Relaxed point defects in RhSe2Cl7 (P21/c)

Each is one defect in a periodic cell, named by the atoms that it adds and removes. Nearby atoms may have rearranged, and its site needn't be the most stable one. Unless it was free, the lattice is the bulk crystal's, which may come from another functional.

Na in place of one Rh atom (Cl56NaRh7Se16, charge -2), loosely relaxed in r2SCAN+rVV10:
80
Lattice="-9.5556 0 -7.952 0 -12.8937 0 -5.1947 0 12.6466" pbc="T T T"
Na -9.262 -11.44 -7.216
Cl -8.964 -8.88 -6.809
Se -7.092 -10.531 -5.769
Cl -10.428 -3.61 -5.04
Cl -9.97 -0.244 -4.172
Se -10.786 -5.416 -3.889
Cl -7.604 -9.927 -3.569
Cl -7.267 -5.031 -3.447
Cl -4.07 -10.14 -3.104
Rh -4.139 -7.814 -3.073
Cl -3.933 -5.437 -2.989
Cl -9.81 -7.872 -2.194
Se -6.195 -7.727 -1.861
Cl -8.938 -2.754 -1.882
Cl -6.84 -12.752 -1.646
Se -2.383 -8.51 -1.643
Cl -1.398 -6.648 -1.081
Cl -5.701 -2.905 -1.038
Cl -11.751 -10.15 -0.762
Rh -11.594 -7.837 -0.652
Cl -11.34 -5.455 -0.616
Cl -10.717 -0.245 -0.625
Cl -6.34 -9.411 -0.511
Cl -5.725 -6.276 -0.257
Se -9.757 -2.074 0.008
Se -6.094 -1.043 0
Cl -3.131 -9.04 0.331
Cl -2.439 -1.405 0.59
Se -9.806 -8.514 0.734
Cl -8.337 -11.897 1.418
Cl -8.947 -6.648 1.421
Cl -12.987 -2.97 1.382
Rh -8.005 -1.364 1.414
Cl -7.765 -3.673 1.561
Cl -5.035 -11.413 1.683
Cl -4.095 -3.804 2.036
Se -13.533 -1.08 2.316
Se -1.897 -12.141 2.543
Cl -1.936 -6.691 2.475
Cl -12.678 -6.439 2.474
Cl -10.628 -9.326 2.575
Cl -9.882 -1.447 2.87
Cl -7.055 -9.195 3.127
Rh -6.832 -11.504 3.275
Cl -5.865 -6.261 3.342
Cl -6.518 -0.98 3.279
Cl -1.891 -10.189 3.537
Se -4.918 -4.412 3.949
Cl -11.922 -11.2 4.416
Cl -11.495 -3.863 4.363
Se -5.032 -10.794 4.626
Se -8.667 -11.817 4.788
Cl -9.164 -6.542 4.799
Cl -4.088 -12.638 5.244
Cl -8.282 -3.426 5.276
Cl -13.754 -1.139 5.35
Cl -3.553 -7.444 5.45
Rh -3.194 -5.086 5.409
Cl -2.96 -2.772 5.492
Cl -8.946 -9.962 5.824
Cl -13.297 -6.208 5.874
Se -12.322 -4.317 6.314
Se -8.618 -5.229 6.442
Cl -7.722 -0.086 6.37
Cl -5.745 -10.116 6.558
Cl -5.112 -4.955 6.81
Cl -11.059 -12.333 7.504
Cl -10.761 -7.401 7.667
Rh -10.569 -5.019 7.755
Cl -10.45 -2.708 7.895
Cl -7.411 -7.763 8.151
Cl -6.832 -2.846 8.422
Cl -4.671 -0.102 8.45
Se -3.91 -7.562 8.751
Cl -8.767 -0.425 9.665
Cl -4.362 -9.427 9.755
Se -7.661 -2.165 10.316
Cl -6.194 -11.973 11.26
Rh -5.861 -1.404 11.625
Cl -5.676 -3.724 11.855

Na in place of one Rh atom (Cl56NaRh7Se16), relaxed in r2SCAN+rVV10:
80
Lattice="-9.5556 0 -7.952 0 -12.8937 0 -5.1947 0 12.6466" pbc="T T T"
Cl -8.58 -1.322 -6.928
Cl -8.932 -8.943 -6.354
Se -9.975 -12.324 -5.78
Se -7.56 -10.912 -5.611
Cl -10.424 -3.589 -5.063
Cl -6.312 -12.66 -4.977
Se -10.87 -5.406 -4.001
Cl -9.646 -0.414 -3.897
Cl -8.044 -10.335 -3.515
Cl -7.231 -4.937 -3.404
Cl -4.512 -10.108 -3.24
Rh -4.257 -7.809 -3.072
Cl -3.87 -5.458 -2.973
Cl -3.33 -0.037 -2.756
Cl -9.707 -7.89 -2.16
Cl -8.949 -2.828 -1.802
Se -2.538 -8.667 -1.72
Se -6.181 -7.517 -1.688
Cl -6.798 -12.796 -1.547
Cl -11.79 -10.116 -0.963
Cl -5.692 -2.941 -1.019
Rh -11.621 -7.807 -0.781
Cl -11.284 -5.444 -0.719
Cl -6.538 -9.344 -0.59
Cl -10.752 -0.31 -0.589
Cl -5.465 -6.313 -0.038
Se -9.789 -2.137 0.074
Se -6.079 -1.119 0.085
Cl -3.277 -9.193 0.238
Se -9.88 -8.558 0.633
Cl -2.422 -1.384 0.7
Cl -8.956 -6.737 1.344
Cl -8.368 -11.946 1.408
Cl -13.069 -2.849 1.368
Rh -8.025 -1.414 1.453
Cl -7.791 -3.722 1.619
Cl -5.013 -11.49 1.709
Cl -4.171 -3.751 2.054
Cl -2.083 -6.584 2.307
Cl -12.843 -6.475 2.303
Cl -10.725 -9.313 2.52
Se -13.406 -1.052 2.528
Cl -9.896 -1.481 2.916
Cl -1.682 -10.734 2.997
Cl -7.074 -9.226 3.03
Rh -6.844 -11.531 3.231
Cl -6.551 -1.006 3.322
Cl -5.963 -6.201 3.412
Na -13.61 -9.562 3.866
Se -4.978 -4.355 3.964
Cl -11.466 -3.752 4.44
Se -5.014 -10.827 4.523
Cl -12.081 -11.483 4.591
Se -8.717 -11.811 4.693
Cl -9.282 -6.546 4.789
Cl -4.074 -12.648 5.222
Cl -3.514 -7.413 5.297
Cl -8.212 -3.486 5.348
Rh -3.213 -5.048 5.36
Cl -2.98 -2.745 5.484
Cl -9.089 -9.952 5.717
Cl -13.331 -6.07 5.847
Cl -5.809 -10.08 6.395
Se -8.599 -5.318 6.441
Se -12.27 -4.259 6.386
Cl -7.915 -0.046 6.362
Cl -5.015 -4.955 6.918
Cl -10.92 -7.383 7.728
Rh -10.538 -5.025 7.788
Cl -10.297 -2.726 7.949
Cl -7.601 -7.909 8.069
Se -4.016 -7.458 8.459
Cl -6.78 -2.47 8.469
Cl -4.525 -12.683 8.845
Cl -4.57 -9.443 9.292
Se -7.568 -1.906 10.415
Cl -6.492 -6.954 11.499
Cl -5.752 -3.675 11.776
Rh -5.761 -1.34 11.84
Cl -5.934 -11.838 11.978

Na in place of one Rh atom (Cl56NaRh7Se16, charge -1, atomic moments summing to 0.7 μB), loosely relaxed in r2SCAN+rVV10:
80
Lattice="-9.5556 0 -7.952 0 -12.8937 0 -5.1947 0 12.6466" pbc="T T T"
Cl -8.849 -8.952 -6.817
Cl -8.911 -1.323 -6.67
Se -7.396 -10.849 -5.726
Se -10.306 -12.114 -5.537
Cl -10.384 -3.546 -5.016
Cl -6.263 -12.582 -4.902
Se -10.863 -5.377 -3.989
Cl -7.87 -10.006 -3.716
Cl -9.834 -0.105 -3.627
Cl -7.214 -5.009 -3.411
Cl -4.304 -10.137 -3.262
Rh -4.18 -7.824 -3.124
Cl -3.855 -5.463 -3.014
Cl -3.429 -0.212 -2.727
Cl -9.666 -7.927 -2.062
Se -6.166 -7.634 -1.817
Cl -9.007 -2.823 -1.805
Se -2.463 -8.587 -1.703
Cl -6.887 -12.813 -1.593
Cl -5.747 -2.949 -1.065
Cl -11.815 -10.102 -0.883
Rh -11.628 -7.787 -0.753
Cl -11.277 -5.428 -0.734
Cl -1.021 -11.989 -0.617
Cl -6.429 -9.418 -0.624
Cl -10.804 -0.363 -0.476
Cl -5.606 -6.31 -0.185
Se -6.093 -1.111 0.023
Se -9.785 -2.176 0.113
Cl -3.22 -9.1 0.251
Cl -2.691 -1.636 0.469
Se -9.907 -8.544 0.679
Cl -8.364 -11.965 1.398
Cl -8.972 -6.713 1.363
Cl -13.09 -2.845 1.428
Rh -7.992 -1.43 1.446
Cl -5.003 -11.494 1.65
Cl -7.729 -3.736 1.625
Cl -4.144 -3.756 2.058
Cl -2.003 -6.556 2.292
Cl -12.854 -6.394 2.285
Cl -10.769 -9.24 2.58
Cl -9.839 -1.516 2.932
Se -13.321 -1.189 2.855
Cl -7.088 -9.228 2.97
Rh -6.813 -11.525 3.199
Cl -1.787 -10.335 3.198
Cl -5.901 -6.286 3.328
Cl -6.499 -0.997 3.298
Na -13.747 -10.333 3.702
Se -4.985 -4.415 3.928
Cl -11.97 -11.892 4.517
Se -5.008 -10.798 4.515
Cl -11.494 -3.651 4.477
Se -8.688 -11.809 4.655
Cl -9.278 -6.466 4.719
Cl -4.095 -12.6 5.29
Cl -3.468 -7.428 5.278
Rh -3.224 -5.058 5.352
Cl -8.212 -3.424 5.35
Cl -3.042 -2.751 5.473
Cl -9.133 -9.942 5.639
Cl -13.239 -6.144 5.811
Cl -5.848 -9.993 6.338
Se -8.604 -5.277 6.406
Se -12.303 -4.278 6.391
Cl -7.892 -0.001 6.351
Cl -5.021 -4.994 6.911
Cl -10.828 -7.399 7.657
Rh -10.528 -5.025 7.765
Cl -7.524 -7.847 8.017
Cl -10.305 -2.731 7.969
Cl -6.655 -2.331 8.375
Se -4.038 -7.385 8.466
Cl -4.139 -12.544 9.291
Cl -4.61 -9.361 9.295
Se -7.527 -2.024 10.368
Cl -6.556 -6.789 11.483
Cl -5.666 -3.772 11.869
Rh -5.83 -1.433 11.923
